Relaxed structures: Al0.3125Ga0.6875As0.6875P0.3125/In0.5Al0.5As0.25P0.75 on GaAs(001)

Each layer is strained to the substrate's lattice, and an alloy is one quasirandom cell.

A superlattice of the two layers (Al22As23Ga16In10P25), relaxed in r2SCAN:
96
Lattice="7.9917 0 0 0 7.9917 0 0 0 33.9456" pbc="T T T"
Ga 7.972 4.027 0.618
Ga 3.998 4.057 0.649
Al 3.994 7.929 0.611
Al 7.977 7.969 0.597
As 1.988 4.019 2.046
As 1.992 7.969 2.022
As 5.984 7.956 2.027
As 5.987 4.031 2.068
Ga 2.001 1.994 3.43
Ga 5.984 1.982 3.421
Al 2.033 6.001 3.492
Ga 5.955 6.011 3.506
As 7.982 1.988 4.839
As 3.999 1.991 4.86
P 3.997 6.004 4.862
As 7.988 6.005 4.867
Ga 4.039 4.047 6.228
Ga 7.944 3.993 6.247
Ga 7.988 0.003 6.284
Ga 3.998 7.944 6.261
As 1.995 4.008 7.608
P 5.994 4.009 7.607
P 1.994 7.98 7.603
P 5.996 7.981 7.605
Al 1.998 1.952 8.947
Ga 5.992 1.996 8.913
Ga 1.952 6.04 8.992
Al 6.04 5.998 8.953
As 4.002 1.977 10.34
As 4.008 6.013 10.342
As 7.985 1.987 10.358
P 7.981 6.007 10.356
Ga 0.003 4.046 11.731
Ga 3.994 3.993 11.722
Al 4.005 0.001 11.782
Al 7.986 7.944 11.756
As 5.977 4.002 13.145
As 2.017 4.013 13.152
As 1.999 7.976 13.185
As 5.998 7.983 13.193
Ga 2.01 2.012 14.575
Ga 5.989 2.013 14.585
Al 2.068 5.982 14.617
Ga 5.934 5.976 14.596
As 7.987 5.894 15.921
As 3.997 1.996 16.033
As 0.007 2.087 15.98
P 4.015 5.99 16.013
Al 4.015 4.049 17.408
Al 4.015 7.932 17.416
Al 7.982 4.024 17.457
In 7.985 7.958 17.476
P 2.015 4.101 18.724
P 5.986 4.006 18.794
P 2.131 7.882 18.84
P 5.873 7.974 18.894
Al 5.99 2.012 20.15
In 2.029 2.028 20.206
Al 2.044 5.957 20.208
Al 5.964 5.969 20.192
P 7.99 6.001 21.445
P 7.876 1.983 21.549
P 4.015 5.89 21.588
As 4.141 2.091 21.722
In 7.915 4.027 23.034
Al 4.079 4.077 23.111
In 7.953 7.953 23.073
In 4.03 7.909 23.156
As 2.083 4.003 24.48
P 5.909 4.119 24.603
P 1.968 7.987 24.605
P 6.022 7.885 24.72
In 1.996 2.002 26.128
In 5.989 2.039 26.089
In 1.987 5.991 26.139
Al 6.012 5.966 26.086
P 7.87 5.875 27.529
P 7.977 2.109 27.648
As 4.123 5.999 27.649
As 4.005 1.991 27.778
Al 7.952 4.036 29.015
In 7.939 7.948 28.995
Al 4.025 4.035 29.113
Al 4.036 7.951 29.132
P 1.966 4.126 30.329
P 2.056 7.867 30.416
P 6.018 4.01 30.46
P 5.928 7.984 30.561
In 1.953 2.023 31.766
Al 6.032 2.025 31.817
Al 1.992 5.971 31.824
Al 5.991 5.973 31.852
P 0.001 5.991 33.176
P 3.984 5.973 33.176
As 4.076 2.015 33.259
P 7.9 2.007 33.269
